Relaxed structures from a DFT study of P on Ru's site at the prismatic ⟨a⟩ edge dislocation in Ru (P63/mmc)

They can include metastable forms and reference structures, such as a clean host or a free molecule. Learned potentials proposed many of the starting structures, and made any amorphous part.

The defect in the dipole's cell (PRu647), relaxed in PBEsol with the first 426 atoms held:
648
Lattice="36.5623 0 0 1.2785 27.9945 0 0 0 8.4954" pbc="T T T"
Ru 33.139 1.44 0.001
Ru 16.396 1.511 0.001
Ru 13.59 1.647 0.001
Ru 35.95 1.571 0.001
Ru 2.203 1.706 0.001
Ru 5.069 1.844 0.001
Ru 10.767 1.772 0.001
Ru 7.897 1.909 0.001
Ru 20.654 3.629 0.001
Ru 28.887 3.576 0.001
Ru 17.89 3.741 0.001
Ru 31.65 3.666 0.001
Ru 34.426 3.784 0.001
Ru 0.657 3.914 0.001
Ru 15.121 3.865 0.001
Ru 12.313 3.998 0.001
Ru 3.474 4.056 0.001
Ru 9.509 4.143 0.001
Ru 6.395 4.243 0.001
Ru 22.066 5.915 0.001
Ru 24.777 5.869 0.001
Ru 27.488 5.876 0.001
Ru 30.207 5.932 0.001
Ru 19.352 6 0.001
Ru 32.933 6.026 0.001
Ru 16.627 6.112 0.001
Ru 35.669 6.143 0.001
Ru 13.882 6.231 0.001
Ru 1.887 6.271 0.001
Ru 4.671 6.44 0
Ru 8.126 6.424 0.002
Ru 11.076 6.373 0.001
Ru 23.445 8.224 0.001
Ru 26.122 8.202 0.002
Ru 28.802 8.229 0.001
Ru 20.774 8.295 0.001
Ru 31.477 8.304 0.001
Ru 18.115 8.397 0.001
Ru 34.137 8.417 0.001
Ru 15.479 8.521 0.001
Ru 36.764 8.554 0.001
Ru 2.775 8.739 0.001
Ru 12.884 8.674 0.001
Ru 5.314 8.927 0
Ru 10.343 8.872 0.001
Ru 7.816 8.973 0
Ru 24.787 10.545 0.002
Ru 27.44 10.544 0.001
Ru 22.142 10.601 0.001
Ru 30.089 10.6 0.002
Ru 19.509 10.702 0.001
Ru 32.725 10.705 0.001
Ru 16.89 10.828 0.001
Ru 35.343 10.842 0.001
Ru 1.378 11.002 0.001
Ru 14.286 10.968 0.001
Ru 11.699 11.111 0
Ru 3.963 11.15 0
Ru 9.12 11.232 0
Ru 6.54 11.268 0
Ru 18.256 13.143 0.001
Ru 33.964 13.14 0.001
Ru 15.657 13.281 0.001
Ru 36.562 13.297 0.001
Ru 2.6 13.446 0.001
Ru 13.059 13.422 0.001
Ru 10.453 13.534 0
Ru 5.211 13.555 0
Ru 7.834 13.588 0
Ru 17.01 15.596 0.001
Ru 35.2 15.591 0.001
Ru 1.245 15.732 0.001
Ru 14.404 15.726 0.001
Ru 3.868 15.844 0.001
Ru 11.784 15.834 0.001
Ru 6.508 15.903 0
Ru 9.151 15.898 0
Ru 15.769 18.034 0.001
Ru 36.43 18.025 0.001
Ru 2.503 18.141 0.001
Ru 13.133 18.141 0.001
Ru 5.159 18.216 0.001
Ru 7.822 18.243 0
Ru 10.483 18.217 0.001
Ru 1.092 20.422 0.001
Ru 14.523 20.439 0.001
Ru 3.776 20.514 0.001
Ru 11.845 20.524 0.001
Ru 6.469 20.566 0.001
Ru 9.158 20.57 0.001
Ru 2.343 22.786 0.001
Ru 13.249 22.813 0.001
Ru 5.077 22.868 0.001
Ru 7.804 22.904 0.001
Ru 10.526 22.884 0.001
Ru 37.432 25.022 0.001
Ru 3.651 25.136 0.001
Ru 14.694 25.067 0.001
Ru 6.417 25.216 0.001
Ru 9.171 25.229 0.001
Ru 11.925 25.176 0.001
Ru 35.924 27.229 0.001
Ru 16.175 27.292 0.001
Ru 2.173 27.36 0.001
Ru 13.38 27.418 0.001
Ru 4.981 27.483 0.001
Ru 10.567 27.534 0.001
Ru 7.786 27.562 0.001
Ru 14.957 0.839 2.125
Ru 34.579 0.771 2.125
Ru 0.827 0.902 2.125
Ru 3.659 1.037 2.125
Ru 12.157 0.965 2.125
Ru 6.496 1.134 2.125
Ru 9.307 1.102 2.125
Ru 19.245 2.928 2.125
Ru 30.288 2.863 2.125
Ru 16.472 3.05 2.125
Ru 33.07 2.978 2.125
Ru 35.86 3.106 2.125
Ru 2.108 3.243 2.125
Ru 13.678 3.187 2.125
Ru 10.872 3.315 2.124
Ru 4.968 3.399 2.125
Ru 7.934 3.515 2.124
Ru 23.413 5.112 2.125
Ru 26.134 5.093 2.125
Ru 28.861 5.13 2.125
Ru 20.689 5.183 2.125
Ru 31.595 5.213 2.125
Ru 17.957 5.288 2.125
Ru 34.339 5.323 2.125
Ru 0.541 5.446 2.125
Ru 15.217 5.404 2.125
Ru 12.43 5.527 2.125
Ru 3.346 5.568 2.125
Ru 6.318 5.638 2.125
Ru 9.603 5.611 2.124
Ru 24.779 7.427 2.125
Ru 27.469 7.432 2.125
Ru 22.092 7.472 2.125
Ru 30.161 7.484 2.125
Ru 19.414 7.556 2.125
Ru 32.845 7.577 2.125
Ru 16.748 7.666 2.125
Ru 35.508 7.695 2.125
Ru 1.57 7.84 2.125
Ru 14.112 7.795 2.125
Ru 4.108 8.04 2.125
Ru 6.596 8.019 2.122
Ru 11.534 7.96 2.124
Ru 9.025 8.075 2.125
Ru 23.453 9.779 2.125
Ru 26.115 9.755 2.125
Ru 28.778 9.782 2.125
Ru 20.803 9.855 2.125
Ru 31.433 9.858 2.125
Ru 18.169 9.961 2.125
Ru 34.069 9.974 2.125
Ru 15.552 10.085 2.125
Ru 36.681 10.11 2.125
Ru 12.957 10.219 2.124
Ru 2.706 10.267 2.124
Ru 5.28 10.43 2.124
Ru 10.38 10.374 2.124
Ru 7.823 10.495 2.124
Ru 19.533 12.269 2.125
Ru 32.691 12.267 2.125
Ru 16.926 12.399 2.125
Ru 35.298 12.409 2.125
Ru 14.328 12.541 2.125
Ru 1.331 12.571 2.125
Ru 3.927 12.704 2.124
Ru 11.735 12.678 2.124
Ru 6.529 12.803 2.124
Ru 9.135 12.777 2.124
Ru 33.936 14.703 2.125
Ru 15.679 14.852 2.125
Ru 36.534 14.86 2.125
Ru 2.579 14.997 2.124
Ru 13.073 14.981 2.124
Ru 5.198 15.096 2.124
Ru 7.83 15.126 2.124
Ru 10.457 15.081 2.124
Ru 1.212 17.295 2.125
Ru 14.427 17.294 2.125
Ru 3.847 17.399 2.124
Ru 11.796 17.395 2.124
Ru 6.497 17.454 2.124
Ru 9.149 17.451 2.124
Ru 36.362 19.583 2.125
Ru 2.46 19.695 2.125
Ru 13.163 19.7 2.124
Ru 5.136 19.769 2.124
Ru 7.815 19.795 2.124
Ru 10.493 19.772 2.124
Ru 1.005 21.973 2.125
Ru 14.585 21.995 2.125
Ru 3.73 22.066 2.125
Ru 6.45 22.121 2.124
Ru 9.16 22.127 2.124
Ru 11.872 22.081 2.124
Ru 2.289 24.333 2.125
Ru 5.052 24.422 2.124
Ru 10.537 24.442 2.125
Ru 13.284 24.367 2.125
Ru 7.796 24.463 2.124
Ru 14.748 26.611 2.125
Ru 37.363 26.559 2.125
Ru 3.606 26.682 2.125
Ru 11.949 26.733 2.125
Ru 6.4 26.777 2.125
Ru 9.174 26.795 2.124
Ru 33.139 1.44 4.249
Ru 16.396 1.511 4.249
Ru 13.59 1.647 4.249
Ru 35.95 1.571 4.249
Ru 2.203 1.706 4.249
Ru 5.069 1.844 4.248
Ru 10.767 1.772 4.249
Ru 7.897 1.909 4.248
Ru 20.654 3.629 4.249
Ru 28.887 3.576 4.249
Ru 17.89 3.741 4.249
Ru 31.65 3.666 4.249
Ru 34.426 3.784 4.249
Ru 0.657 3.914 4.249
Ru 15.121 3.864 4.249
Ru 12.313 3.998 4.249
Ru 3.474 4.056 4.248
Ru 9.509 4.143 4.249
Ru 6.395 4.243 4.249
Ru 22.066 5.915 4.249
Ru 24.777 5.869 4.249
Ru 27.488 5.876 4.249
Ru 30.207 5.932 4.249
Ru 19.352 6 4.249
Ru 32.933 6.026 4.249
Ru 16.627 6.112 4.249
Ru 35.669 6.143 4.249
Ru 13.882 6.231 4.248
Ru 1.887 6.271 4.248
Ru 4.671 6.439 4.248
Ru 8.126 6.424 4.25
Ru 11.076 6.373 4.249
Ru 23.445 8.224 4.249
Ru 26.122 8.202 4.249
Ru 28.802 8.229 4.249
Ru 20.774 8.295 4.249
Ru 31.477 8.304 4.249
Ru 18.115 8.397 4.249
Ru 34.137 8.417 4.249
Ru 15.479 8.521 4.249
Ru 36.764 8.554 4.249
Ru 2.775 8.739 4.248
Ru 12.884 8.674 4.248
Ru 5.314 8.927 4.248
Ru 10.343 8.872 4.249
Ru 7.816 8.973 4.247
Ru 24.787 10.545 4.249
Ru 27.44 10.544 4.249
Ru 22.142 10.601 4.249
Ru 30.089 10.6 4.249
Ru 19.509 10.702 4.249
Ru 32.725 10.705 4.249
Ru 16.89 10.828 4.249
Ru 35.343 10.842 4.249
Ru 1.378 11.002 4.248
Ru 14.286 10.968 4.249
Ru 11.699 11.111 4.248
Ru 3.963 11.15 4.248
Ru 9.12 11.232 4.248
Ru 6.54 11.268 4.248
Ru 18.256 13.143 4.249
Ru 33.964 13.14 4.249
Ru 15.657 13.281 4.249
Ru 36.562 13.297 4.249
Ru 2.6 13.446 4.248
Ru 13.059 13.422 4.248
Ru 10.453 13.534 4.248
Ru 5.211 13.555 4.248
Ru 7.834 13.588 4.248
Ru 17.01 15.596 4.249
Ru 35.2 15.591 4.249
Ru 1.245 15.732 4.248
Ru 14.404 15.726 4.248
Ru 3.868 15.844 4.248
Ru 11.784 15.834 4.248
Ru 6.508 15.903 4.248
Ru 9.151 15.898 4.248
Ru 15.769 18.034 4.249
Ru 36.43 18.025 4.249
Ru 2.503 18.141 4.248
Ru 13.133 18.141 4.248
Ru 5.159 18.216 4.248
Ru 7.822 18.243 4.248
Ru 10.483 18.217 4.248
Ru 1.092 20.422 4.249
Ru 14.523 20.439 4.248
Ru 3.776 20.514 4.248
Ru 11.845 20.524 4.248
Ru 6.469 20.566 4.248
Ru 9.158 20.57 4.248
Ru 2.343 22.786 4.249
Ru 13.249 22.813 4.248
Ru 5.077 22.868 4.248
Ru 7.804 22.904 4.248
Ru 10.526 22.884 4.248
Ru 37.432 25.022 4.249
Ru 3.651 25.136 4.249
Ru 14.694 25.067 4.249
Ru 6.417 25.216 4.248
Ru 9.171 25.229 4.248
Ru 11.925 25.176 4.248
Ru 35.924 27.229 4.249
Ru 16.175 27.292 4.249
Ru 2.173 27.36 4.249
Ru 13.38 27.418 4.249
Ru 4.981 27.483 4.249
Ru 10.567 27.534 4.248
Ru 7.786 27.562 4.248
Ru 14.957 0.839 6.372
Ru 34.579 0.771 6.373
Ru 0.827 0.902 6.372
Ru 3.659 1.037 6.372
Ru 12.157 0.965 6.373
Ru 6.496 1.134 6.372
Ru 9.307 1.102 6.372
Ru 19.245 2.928 6.373
Ru 30.288 2.863 6.373
Ru 16.472 3.05 6.373
Ru 33.07 2.978 6.373
Ru 35.86 3.106 6.372
Ru 2.108 3.243 6.372
Ru 13.678 3.187 6.373
Ru 10.872 3.315 6.372
Ru 4.968 3.399 6.372
Ru 7.934 3.515 6.372
Ru 23.413 5.112 6.373
Ru 26.134 5.093 6.373
Ru 28.861 5.13 6.373
Ru 20.689 5.183 6.373
Ru 31.595 5.213 6.373
Ru 17.957 5.288 6.373
Ru 34.339 5.323 6.372
Ru 0.541 5.446 6.372
Ru 15.217 5.404 6.373
Ru 12.43 5.527 6.373
Ru 3.346 5.568 6.373
Ru 6.318 5.638 6.373
Ru 9.602 5.611 6.372
Ru 24.779 7.427 6.373
Ru 27.469 7.432 6.373
Ru 22.092 7.472 6.373
Ru 30.161 7.484 6.373
Ru 19.414 7.556 6.373
Ru 32.845 7.577 6.372
Ru 16.748 7.666 6.373
Ru 35.508 7.695 6.373
Ru 1.57 7.84 6.373
Ru 14.112 7.795 6.372
Ru 4.108 8.04 6.372
Ru 6.596 8.019 6.37
Ru 11.534 7.96 6.372
Ru 9.025 8.075 6.372
Ru 23.453 9.779 6.373
Ru 26.115 9.755 6.373
Ru 28.778 9.782 6.373
Ru 20.803 9.855 6.373
Ru 31.433 9.858 6.373
Ru 18.169 9.961 6.373
Ru 34.069 9.974 6.373
Ru 15.552 10.085 6.372
Ru 36.681 10.11 6.372
Ru 12.957 10.219 6.372
Ru 2.706 10.267 6.372
Ru 5.28 10.43 6.371
Ru 10.38 10.374 6.372
Ru 7.823 10.495 6.371
Ru 19.533 12.269 6.373
Ru 32.691 12.267 6.373
Ru 16.926 12.399 6.372
Ru 35.298 12.409 6.372
Ru 14.328 12.541 6.372
Ru 1.331 12.571 6.372
Ru 3.927 12.704 6.372
Ru 11.735 12.678 6.372
Ru 6.529 12.803 6.371
Ru 9.135 12.777 6.371
Ru 33.936 14.703 6.373
Ru 15.679 14.852 6.372
Ru 36.534 14.86 6.372
Ru 2.579 14.997 6.372
Ru 13.073 14.981 6.372
Ru 5.198 15.096 6.371
Ru 7.83 15.126 6.372
Ru 10.457 15.081 6.371
Ru 1.212 17.295 6.372
Ru 14.427 17.294 6.372
Ru 3.847 17.399 6.372
Ru 11.796 17.395 6.372
Ru 6.497 17.454 6.372
Ru 9.149 17.451 6.372
Ru 36.362 19.583 6.372
Ru 2.46 19.695 6.372
Ru 13.163 19.7 6.372
Ru 5.136 19.769 6.372
Ru 7.815 19.795 6.372
Ru 10.493 19.772 6.372
Ru 1.005 21.973 6.372
Ru 14.585 21.995 6.372
Ru 3.73 22.066 6.372
Ru 6.45 22.121 6.372
Ru 9.16 22.127 6.372
Ru 11.872 22.081 6.372
Ru 2.289 24.333 6.372
Ru 5.052 24.422 6.372
Ru 10.537 24.442 6.372
Ru 13.284 24.367 6.372
Ru 7.796 24.463 6.372
Ru 14.748 26.611 6.372
Ru 37.363 26.559 6.372
Ru 3.606 26.682 6.372
Ru 11.949 26.733 6.372
Ru 6.4 26.777 6.372
Ru 9.174 26.795 6.372
Ru 27.538 1.212 -0.001
Ru 23.403 3.546 0
Ru 26.14 3.528 0
Ru 23.48 12.921 0.004
Ru 26.107 12.877 0.005
Ru 28.736 12.913 0.004
Ru 20.865 13.015 0.002
Ru 31.355 13.006 0.002
Ru 24.802 15.233 0.008
Ru 27.402 15.215 0.008
Ru 22.199 15.319 0.006
Ru 30.007 15.303 0.006
Ru 19.607 15.449 0.004
Ru 32.603 15.431 0.003
Ru 23.551 17.62 0.008
Ru 28.647 17.588 0.008
Ru 31.229 17.738 0.006
Ru 20.969 17.767 0.006
Ru 18.379 17.906 0.002
Ru 33.816 17.887 0.002
Ru 22.377 20.029 0.01
Ru 29.83 19.968 0.001
Ru 19.806 20.197 0.005
Ru 32.373 20.165 0.003
Ru 17.18 20.327 0.001
Ru 34.996 20.302 0.001
Ru 24.246 22.327 0.002
Ru 27.807 22.309 0.009
Ru 30.66 22.433 -0.001
Ru 21.459 22.467 0
Ru 18.703 22.59 0
Ru 33.43 22.556 0.001
Ru 15.973 22.709 0.001
Ru 36.172 22.678 0.001
Ru 26.036 24.406 0.018
Ru 31.856 24.764 -0.001
Ru 17.463 24.947 0
Ru 34.654 24.899 0.001
Ru 33.121 27.103 0
Ru 18.979 27.159 0
Ru 24.88 19.932 0.103
Ru 27.334 19.965 0.108
Ru 23.38 0.437 2.12
Ru 26.151 0.416 2.12
Ru 28.962 0.517 2.123
Ru 20.565 0.569 2.123
Ru 31.767 0.643 2.124
Ru 17.767 0.704 2.124
Ru 22.017 2.811 2.124
Ru 24.769 2.758 2.123
Ru 27.52 2.776 2.124
Ru 24.787 12.102 2.128
Ru 27.429 12.1 2.128
Ru 22.154 12.164 2.127
Ru 30.066 12.16 2.127
Ru 26.101 14.419 2.131
Ru 23.484 14.466 2.131
Ru 28.723 14.454 2.131
Ru 20.876 14.57 2.128
Ru 31.334 14.556 2.128
Ru 18.278 14.711 2.126
Ru 27.387 16.75 2.138
Ru 24.813 16.772 2.138
Ru 22.233 16.877 2.132
Ru 29.967 16.853 2.132
Ru 19.642 17.018 2.127
Ru 32.558 16.995 2.127
Ru 17.043 17.164 2.126
Ru 35.156 17.157 2.126
Ru 23.571 19.111 2.149
Ru 28.623 19.072 2.147
Ru 21.031 19.313 2.126
Ru 31.16 19.276 2.127
Ru 33.737 19.444 2.126
Ru 18.444 19.469 2.126
Ru 15.817 19.596 2.125
Ru 29.411 21.528 2.125
Ru 22.757 21.587 2.127
Ru 25.859 21.61 2.071
Ru 32.098 21.737 2.125
Ru 20.03 21.765 2.124
Ru 17.295 21.881 2.124
Ru 34.853 21.853 2.125
Ru 27.645 23.744 2.112
Ru 24.389 23.818 2.113
Ru 21.619 23.999 2.118
Ru 30.482 23.955 2.121
Ru 18.806 24.132 2.124
Ru 33.307 24.09 2.124
Ru 36.081 24.217 2.124
Ru 16.045 24.256 2.124
Ru 26.049 26.035 2.119
Ru 23.179 26.204 2.119
Ru 28.887 26.151 2.119
Ru 20.345 26.348 2.122
Ru 31.753 26.299 2.123
Ru 34.56 26.434 2.124
Ru 17.542 26.487 2.124
Ru 26.108 19.031 2.163
Ru 21.998 1.246 4.245
Ru 24.768 1.187 4.246
Ru 27.537 1.211 4.245
Ru 30.334 1.318 4.249
Ru 19.198 1.38 4.249
Ru 23.402 3.546 4.248
Ru 26.14 3.528 4.248
Ru 24.878 19.995 4.213
Ru 27.332 20.011 4.226
Ru 19.808 20.196 4.246
Ru 32.37 20.166 4.25
Ru 17.179 20.327 4.25
Ru 34.996 20.303 4.25
Ru 24.264 22.31 4.203
Ru 27.802 22.285 4.195
Ru 30.655 22.431 4.245
Ru 21.463 22.467 4.241
Ru 18.703 22.59 4.247
Ru 33.43 22.556 4.247
Ru 15.974 22.709 4.248
Ru 36.171 22.678 4.249
Ru 26.038 24.389 4.217
Ru 29.013 24.616 4.243
Ru 23.064 24.664 4.248
Ru 20.252 24.809 4.245
Ru 31.854 24.763 4.245
Ru 17.462 24.947 4.247
Ru 34.654 24.899 4.248
Ru 27.442 26.835 4.243
Ru 24.648 26.856 4.242
Ru 21.792 27.014 4.248
Ru 30.292 26.961 4.246
Ru 33.122 27.103 4.248
Ru 18.978 27.159 4.247
Ru 23.48 12.922 4.254
Ru 26.107 12.877 4.253
Ru 28.736 12.914 4.255
Ru 20.865 13.014 4.252
Ru 31.354 13.006 4.252
Ru 24.803 15.233 4.26
Ru 27.4 15.218 4.26
Ru 22.2 15.322 4.255
Ru 30.006 15.306 4.255
Ru 19.607 15.448 4.251
Ru 32.603 15.43 4.251
Ru 26.103 17.543 4.282
Ru 23.551 17.614 4.265
Ru 28.648 17.58 4.266
Ru 31.23 17.737 4.254
Ru 20.968 17.767 4.253
Ru 18.379 17.906 4.251
Ru 33.816 17.887 4.25
Ru 22.364 20.013 4.251
Ru 29.835 19.956 4.257
Ru 24.491 23.739 6.341
Ru 27.587 23.701 6.342
Ru 23.38 0.435 6.369
Ru 26.152 0.415 6.369
Ru 28.957 0.51 6.37
Ru 20.572 0.561 6.37
Ru 31.768 0.642 6.372
Ru 17.766 0.703 6.371
Ru 22.018 2.809 6.371
Ru 24.769 2.757 6.371
Ru 27.52 2.775 6.371
Ru 24.788 12.104 6.376
Ru 27.428 12.102 6.376
Ru 22.155 12.164 6.375
Ru 30.065 12.16 6.374
Ru 26.101 14.421 6.381
Ru 23.49 14.479 6.379
Ru 28.716 14.467 6.379
Ru 20.879 14.573 6.376
Ru 31.331 14.56 6.376
Ru 18.279 14.712 6.374
Ru 24.811 16.788 6.384
Ru 27.385 16.767 6.385
Ru 22.234 16.896 6.382
Ru 29.963 16.872 6.382
Ru 19.642 17.017 6.376
Ru 32.556 16.996 6.376
Ru 17.043 17.165 6.374
Ru 35.155 17.157 6.373
Ru 23.594 19.13 6.376
Ru 28.587 19.099 6.379
Ru 21.04 19.318 6.379
Ru 26.093 19.328 6.402
Ru 31.151 19.277 6.378
Ru 33.734 19.445 6.374
Ru 18.448 19.47 6.373
Ru 15.818 19.596 6.373
Ru 29.43 21.538 6.365
Ru 22.694 21.573 6.362
Ru 32.1 21.736 6.373
Ru 20.033 21.766 6.372
Ru 17.293 21.881 6.372
Ru 34.852 21.854 6.373
Ru 21.609 23.989 6.368
Ru 30.493 23.95 6.369
Ru 18.81 24.131 6.37
Ru 33.305 24.09 6.371
Ru 36.081 24.217 6.372
Ru 16.046 24.256 6.372
Ru 26.045 26.018 6.361
Ru 28.882 26.14 6.366
Ru 23.199 26.181 6.365
Ru 20.341 26.346 6.37
Ru 31.755 26.298 6.371
Ru 34.559 26.433 6.372
Ru 17.543 26.487 6.371
P 26.023 21.754 6.933
Ru 21.997 1.247 8.494
Ru 24.768 1.187 8.493
Ru 30.334 1.318 8.494
Ru 19.199 1.38 8.494
Ru 26.103 17.543 8.493
Ru 29.013 24.616 8.484
Ru 23.07 24.665 8.48
Ru 20.249 24.81 8.494
Ru 27.441 26.833 8.487
Ru 24.648 26.854 8.487
Ru 21.788 27.016 8.49
Ru 30.296 26.964 8.493
